Relaxed structures: Fm-3m Pd(110) on Pbcn Mo2C(101)

8 cells of Pd(110) on 2 of Mo2C(101), with [1-12] along [1-1-1]; the film is strained by +2.0% and −3.0% in the plane and +1.1% along its normal. The learned potential PET-MAD placed the film on the substrate, for up to three pairs of terminations. DFT then relaxed up to 6 Å on each side of the interface, with the rest of the substrate held and the rest of the film rigid, and the same atoms of each slab alone.

The strained slab of Fm-3m Pd(110) alone (Pd72), relaxed in r2SCAN+rVV10:
72
Lattice="6.0462 7.0287 0 -6.0462 7.0287 0 0 0 24" pbc="T T F"
Pd 0.331 3.656 6.538
Pd -4.204 5.414 6.538
Pd -0.425 6.292 6.538
Pd 3.354 7.171 6.538
Pd -4.96 8.049 6.538
Pd -1.181 8.928 6.538
Pd 2.598 9.806 6.538
Pd -1.937 11.564 6.538
Pd -1.181 1.899 7.813
Pd -1.937 4.535 7.813
Pd 1.842 5.413 7.813
Pd -2.692 7.17 7.813
Pd 1.087 8.049 7.813
Pd -3.448 9.806 7.813
Pd 0.331 10.685 7.813
Pd -0.425 13.32 7.813
Pd 0.33 3.656 9.239
Pd -4.204 5.413 9.239
Pd -0.425 6.291 9.239
Pd 3.353 7.17 9.239
Pd -4.96 8.049 9.239
Pd -1.181 8.927 9.239
Pd 2.598 9.806 9.239
Pd -1.937 11.563 9.239
Pd -1.181 1.898 10.617
Pd -1.937 4.534 10.617
Pd 1.842 5.413 10.617
Pd -2.693 7.17 10.617
Pd 1.086 8.048 10.617
Pd -3.449 9.806 10.617
Pd 0.33 10.684 10.617
Pd -0.426 13.32 10.617
Pd 0.33 3.655 12.005
Pd -4.205 5.413 12.005
Pd -0.426 6.291 12.005
Pd 3.353 7.17 12.005
Pd -4.96 8.048 12.005
Pd -1.181 8.927 12.005
Pd 2.598 9.806 12.005
Pd -1.937 11.563 12.005
Pd -1.181 1.899 13.366
Pd -1.937 4.535 13.366
Pd 1.842 5.413 13.366
Pd -2.692 7.17 13.366
Pd 1.087 8.049 13.366
Pd -3.448 9.806 13.366
Pd 0.331 10.685 13.366
Pd -0.425 13.32 13.366
Pd 0.332 3.655 14.753
Pd -4.203 5.413 14.753
Pd -0.424 6.291 14.753
Pd 3.355 7.17 14.753
Pd -4.959 8.048 14.753
Pd -1.18 8.927 14.753
Pd 2.599 9.806 14.753
Pd -1.936 11.563 14.753
Pd -1.178 1.897 16.171
Pd -1.934 4.533 16.171
Pd 1.845 5.412 16.171
Pd -2.69 7.169 16.171
Pd 1.089 8.047 16.171
Pd -3.446 9.805 16.171
Pd 0.333 10.683 16.171
Pd -0.422 13.319 16.171
Pd 0.333 3.655 17.462
Pd -4.201 5.412 17.462
Pd -0.422 6.291 17.462
Pd 3.356 7.17 17.462
Pd -4.957 8.048 17.462
Pd -1.178 8.927 17.462
Pd 2.601 9.805 17.462
Pd -1.934 11.563 17.462

The interface (C28Mo56Pd72), relaxed in r2SCAN+rVV10:
156
Lattice="6.0462 7.0287 0 -6.0462 7.0287 0 0 0 38.4" pbc="T T F"
C -2.17 8.551 7.422
C 3.876 8.551 7.422
Mo 2.272 2.809 7.566
Mo -0.677 2.997 7.642
Mo 2.272 9.838 7.566
Mo -0.677 10.025 7.642
C -0.713 5.011 7.695
C -0.713 12.04 7.695
Mo -0.863 7.04 8.084
Mo 5.183 7.04 8.084
Mo -3.642 7.233 8.206
Mo 2.405 7.233 8.206
Mo -2.313 4.959 9.108
Mo 3.733 4.959 9.108
Mo 0.727 4.918 9.223
Mo 0.727 11.947 9.223
C 2.268 3.468 9.44
C -5.32 6.984 9.442
C 0.726 6.984 9.442
C 2.268 10.497 9.44
Mo 0.693 2.04 9.679
Mo -2.253 9.009 9.715
Mo 3.794 9.009 9.715
Mo 0.693 9.069 9.679
Mo -3.767 6.823 10.899
Mo -0.76 6.833 10.935
Mo 2.279 6.823 10.899
Mo 5.286 6.833 10.935
C -0.75 1.877 11.212
C -2.28 5.369 11.165
C 3.767 5.369 11.165
C -0.75 8.906 11.212
Mo 2.281 3.92 11.487
Mo -0.728 3.964 11.46
Mo 2.281 10.949 11.487
Mo -0.728 10.993 11.46
Mo -2.286 8.772 12.636
Mo 3.76 8.772 12.636
Mo 0.737 1.71 12.673
Mo 0.737 8.739 12.673
C 0.74 3.792 12.934
C -3.763 7.306 12.934
C 2.284 7.306 12.934
C 0.74 10.821 12.934
Mo -2.286 5.84 13.231
Mo 3.76 5.84 13.231
Mo 0.737 5.874 13.195
Mo 0.737 12.902 13.195
Mo -0.741 3.632 14.417
Mo 2.302 3.648 14.362
Mo -0.702 10.648 14.432
Mo 2.285 10.713 14.415
C -0.758 12.748 14.637
C -0.745 5.702 14.699
C -2.247 9.229 14.724
C 3.754 9.241 14.725
Mo -0.728 7.764 14.942
Mo 5.302 7.823 14.909
Mo -3.742 7.761 14.952
Mo 2.262 7.773 14.999
Mo 3.733 5.663 16.066
Mo 0.764 12.606 16.069
Mo -2.267 5.539 16.195
Mo 0.706 5.538 16.217
C 2.288 4.146 16.359
C -5.294 7.665 16.366
C 0.753 7.592 16.507
C 2.263 11.137 16.547
Mo 0.759 9.668 16.643
Mo 0.747 2.696 16.719
Mo -2.357 9.617 16.8
Mo 3.714 9.637 16.79
Mo -3.713 7.454 17.693
Mo 5.271 7.52 17.741
Mo 2.42 7.441 17.833
Mo -0.866 7.511 17.844
Mo -0.761 11.573 17.944
C -0.744 2.546 18.192
C -0.712 9.523 18.155
Mo 2.494 4.63 18.331
C 3.889 6.072 18.326
Mo -0.567 4.567 18.408
C -2.218 5.931 18.356
Mo -4.115 4.907 18.475
Pd 1.968 2.348 19.511
Pd 4.253 8.726 19.831
Pd 0.744 7.625 19.9
Pd 0.037 10.176 19.965
Pd -0.816 13.083 20.033
Pd -3.053 6.85 20.091
Pd -2.404 4.193 20.222
Pd 1.158 5.099 20.267
Pd -2.452 11.16 21.061
Pd 2.943 6.818 21.342
Pd -5.37 7.748 21.318
Pd 1.346 12.103 21.348
Pd -0.159 3.243 21.429
Pd -1.624 8.618 21.358
Pd 2.14 9.417 21.434
Pd -0.931 5.992 21.519
Pd -3.876 9.49 22.678
Pd -0.154 10.355 22.74
Pd -0.905 12.954 22.74
Pd 1.412 5.056 22.842
Pd -3.189 6.843 22.807
Pd 0.638 7.698 22.767
Pd 4.406 8.556 22.756
Pd -2.426 4.182 22.859
Pd -5.424 7.717 24.132
Pd -2.393 11.207 24.127
Pd -0.131 3.297 24.173
Pd -0.884 5.953 24.202
Pd 2.904 6.83 24.162
Pd -1.643 8.586 24.151
Pd 2.115 9.451 24.179
Pd 1.346 12.098 24.16
Pd -2.404 4.19 25.561
Pd 1.375 5.069 25.561
Pd -3.16 6.826 25.561
Pd 0.619 7.704 25.561
Pd 4.398 8.583 25.561
Pd -3.916 9.461 25.561
Pd -0.137 10.34 25.561
Pd -0.893 12.976 25.561
Pd -0.136 3.312 26.921
Pd -0.892 5.948 26.921
Pd 2.887 6.826 26.921
Pd -5.427 7.705 26.921
Pd -1.648 8.583 26.921
Pd 2.131 9.462 26.921
Pd -2.404 11.219 26.921
Pd 1.375 12.098 26.921
Pd -2.403 4.19 28.308
Pd 1.376 5.069 28.308
Pd -3.159 6.826 28.308
Pd 0.62 7.704 28.308
Pd 4.399 8.583 28.308
Pd -3.915 9.461 28.308
Pd -0.136 10.34 28.308
Pd -0.891 12.976 28.308
Pd -0.134 3.31 29.726
Pd -0.89 5.946 29.726
Pd 2.889 6.825 29.726
Pd -5.424 7.703 29.726
Pd -1.645 8.582 29.726
Pd 2.134 9.46 29.726
Pd -2.401 11.218 29.726
Pd 1.378 12.096 29.726
Pd -2.401 4.19 31.017
Pd 1.378 5.068 31.017
Pd -3.157 6.826 31.017
Pd 0.622 7.704 31.017
Pd 4.401 8.583 31.017
Pd -3.913 9.461 31.017
Pd -0.134 10.34 31.017
Pd -0.89 12.976 31.017

The interface (C28Mo56Pd72), relaxed in r2SCAN+rVV10:
156
Lattice="6.0462 7.0287 0 -6.0462 7.0287 0 0 0 38.4" pbc="T T F"
Mo -2.553 5.167 7.231
Mo 3.493 5.167 7.231
Mo 2.345 3.003 8.036
C -0.711 5.082 8.04
C -2.245 8.597 8.023
C 3.801 8.597 8.023
Mo 2.345 10.032 8.036
C -0.711 12.111 8.04
Mo -0.698 2.973 8.122
Mo -0.698 10.002 8.122
Mo -3.634 7.131 8.592
Mo -0.861 7.107 8.607
Mo 2.413 7.131 8.592
Mo 5.185 7.107 8.607
Mo 0.67 4.881 9.62
Mo 0.67 11.909 9.62
Mo -2.255 4.874 9.706
Mo 3.791 4.874 9.706
C -5.281 6.957 9.907
C 0.766 6.957 9.907
C 2.231 3.448 9.997
C 2.231 10.476 9.997
Mo 0.66 2.024 10.175
Mo 0.66 9.053 10.175
Mo -2.287 9.006 10.259
Mo 3.759 9.006 10.259
Mo -3.767 6.833 11.396
Mo -0.728 6.814 11.42
Mo 2.279 6.833 11.396
Mo 5.319 6.814 11.42
C -0.75 1.864 11.718
C -2.28 5.397 11.733
C 3.766 5.397 11.733
C -0.75 8.893 11.718
Mo 2.284 3.93 12.015
Mo -0.743 3.953 11.985
Mo -0.743 10.982 11.985
Mo 2.284 10.958 12.015
Mo 0.737 1.71 13.191
Mo 0.737 8.739 13.191
Mo -2.286 8.772 13.154
Mo 3.76 8.772 13.154
C 0.74 3.792 13.452
C -3.763 7.306 13.452
C 2.284 7.306 13.452
C 0.74 10.821 13.452
Mo 0.737 5.878 13.734
Mo 0.74 12.915 13.718
Mo 3.771 5.848 13.773
Mo -2.281 5.853 13.763
Mo 2.296 3.695 14.908
Mo 2.346 10.739 14.853
Mo -0.699 3.653 14.972
Mo -0.687 10.678 14.962
C 3.782 9.245 15.168
C -2.257 9.262 15.191
C -0.738 5.722 15.258
C -0.708 12.755 15.255
Mo -3.796 7.84 15.479
Mo -0.708 7.82 15.452
Mo 2.272 7.78 15.475
Mo 5.328 7.815 15.48
Mo -2.303 5.608 16.72
Mo 3.764 5.595 16.714
Mo 0.737 5.547 16.759
Mo 0.776 12.595 16.752
C 2.287 11.187 16.925
C 2.259 4.117 17.016
C 0.784 7.642 16.976
C -5.276 7.688 16.975
Mo 0.797 9.748 17.124
Mo 0.675 2.77 17.21
Mo -2.308 9.675 17.228
Mo 3.701 9.702 17.182
Mo 2.5 7.433 18.154
Mo -3.596 7.614 18.232
Mo -0.762 7.586 18.322
Mo 5.288 7.597 18.38
C -0.638 9.691 18.507
C -0.891 2.564 18.77
Mo -1.043 4.621 18.839
C 4.024 5.903 18.77
C -2.34 6.194 18.891
Mo -0.444 11.695 18.993
Pd 2.765 4.271 19.163
Pd -3.889 5.009 19.706
Pd 0.79 6.037 19.768
Pd 3.136 9.421 19.905
Pd 0.599 3.031 20.165
Pd -4.842 7.454 20.347
Pd -1.389 9.399 20.295
Pd 3.517 6.718 20.51
Pd -2.018 6.806 20.896
Pd 0.814 10.329 21.31
Pd -1.572 4.187 21.459
Pd -0.247 12.707 21.474
Pd 1.314 7.77 21.576
Pd -0.944 1.437 21.674
Pd -3.429 9.305 21.712
Pd 2.045 4.899 21.767
Pd -3.839 5.088 22.719
Pd -0.974 8.527 22.848
Pd -0.217 5.951 22.894
Pd 2.89 9.456 22.888
Pd -1.697 11.079 22.888
Pd 0.466 3.248 23.038
Pd -4.796 7.554 23.025
Pd 3.572 6.737 23.073
Pd 0.601 10.301 24.228
Pd -1.749 4.176 24.324
Pd -2.476 6.792 24.265
Pd 1.284 7.68 24.327
Pd -0.206 12.858 24.32
Pd -0.984 1.492 24.402
Pd 2.033 5.013 24.402
Pd -3.236 9.405 24.366
Pd 0.537 3.263 25.735
Pd -3.997 5.021 25.735
Pd -0.218 5.899 25.735
Pd 3.561 6.778 25.735
Pd -4.753 7.656 25.735
Pd -0.974 8.535 25.735
Pd 2.805 9.414 25.735
Pd -1.73 11.171 25.735
Pd -0.974 1.507 27.095
Pd -1.729 4.143 27.095
Pd 2.05 5.021 27.095
Pd -2.485 6.778 27.095
Pd 1.294 7.657 27.095
Pd -3.241 9.414 27.095
Pd 0.538 10.293 27.095
Pd -0.218 12.928 27.095
Pd 0.539 3.263 28.482
Pd -3.996 5.021 28.482
Pd -0.217 5.899 28.482
Pd 3.562 6.778 28.482
Pd -4.752 7.656 28.482
Pd -0.973 8.535 28.482
Pd 2.806 9.414 28.482
Pd -1.729 11.171 28.482
Pd -0.971 1.505 29.901
Pd -1.727 4.141 29.901
Pd 2.052 5.02 29.901
Pd -2.483 6.777 29.901
Pd 1.296 7.655 29.901
Pd -3.238 9.412 29.901
Pd 0.541 10.291 29.901
Pd -0.215 12.927 29.901
Pd 0.541 3.263 31.192
Pd -3.994 5.021 31.192
Pd -0.215 5.899 31.192
Pd 3.564 6.778 31.192
Pd -4.75 7.656 31.192
Pd -0.971 8.535 31.192
Pd 2.808 9.413 31.192
Pd -1.727 11.171 31.192
